Relaxed surfaces of Y5Sb4S (I4/m)

Miller indices refer to the conventional cell with roughly a = 9.6 Å, c = 6.1 Å. A slab's termination, or an adsorbate's site, needn't be the most stable one. Unless it was free, the lattice is the bulk crystal's, which may come from another functional.

A (001) slab (4 S, 16 Sb and 20 Y atoms), relaxed in r2SCAN+rVV10:
40
Lattice="9.5702 0 0 0 9.5702 0 0 0 24.4256" pbc="T T F"
Sb 3.843 1.9 7.453
Sb 7.67 3.843 7.453
Sb 1.9 5.727 7.453
Sb 5.727 7.67 7.453
Y 6.795 0.938 7.812
Y 0.938 2.775 7.812
Y 8.632 6.795 7.812
Y 2.775 8.632 7.812
S 0 0 7.869
Y 4.785 4.785 7.892
Y 3.839 2.007 10.624
Y 7.563 3.839 10.624
Y 2.007 5.732 10.624
Y 5.732 7.563 10.624
S 4.785 4.785 10.674
Y 0 0 10.75
Sb 6.683 0.926 10.761
Sb 0.926 2.887 10.761
Sb 8.645 6.683 10.761
Sb 2.887 8.645 10.761
Sb 3.859 1.898 13.665
Sb 7.672 3.859 13.665
Y 4.785 4.785 13.675
Sb 1.898 5.711 13.665
Sb 5.711 7.672 13.665
S 0 0 13.751
Y 6.793 0.947 13.802
Y 0.947 2.778 13.802
Y 8.624 6.793 13.802
Y 2.778 8.624 13.802
Y 0 0 16.534
Y 3.847 2.01 16.613
Y 7.56 3.847 16.613
S 4.785 4.785 16.557
Y 2.01 5.723 16.613
Y 5.723 7.56 16.613
Sb 6.685 0.942 16.973
Sb 0.942 2.885 16.973
Sb 8.629 6.685 16.973
Sb 2.885 8.629 16.973

A (310) slab (4 S, 16 Sb and 20 Y atoms), relaxed in r2SCAN+rVV10:
40
Lattice="6.0837 0 0 3.0419 15.1318 0 0 0 24.5976" pbc="T T F"
Sb 3.042 3.065 7.483
Sb 6.084 0.058 7.584
Sb 3.042 9.017 7.57
Sb 6.084 12.071 7.573
Y 3.042 12.112 7.839
Y 6.084 3.151 7.862
S 6.084 6.06 7.924
Y 6.084 8.961 7.911
Y 3.042 6.051 7.965
Y 6.084 15.119 8.005
Y 0 -0.001 10.7
Y 3.042 2.909 10.685
Y 6.084 6.076 10.731
Y 6.084 12.207 10.723
S 3.042 0.005 10.771
Sb 6.084 3.017 10.806
Sb 3.042 12.105 10.822
Sb 3.042 6.006 10.885
Y 3.042 9.058 10.88
Sb 6.084 9.125 10.866
Y 3.042 0.021 13.718
Sb 3.042 3.074 13.712
Sb 3.042 15.086 13.732
Sb 6.084 6.062 13.791
S 3.042 9.074 13.827
Sb 6.084 12.106 13.776
Y 6.084 3.003 13.867
Y 3.042 6.17 13.912
Y 6.084 9.08 13.898
Y 3.042 12.004 13.875
Y 3.042 3.028 16.633
Y 3.042 9.092 16.593
Y 6.084 0.118 16.687
S 6.084 3.019 16.673
Y 6.084 5.928 16.736
Y 6.084 12.099 16.758
Sb 3.042 0.062 17.028
Sb 6.084 9.021 17.014
Sb 3.042 12.14 17.025
Sb 3.042 6.014 17.115
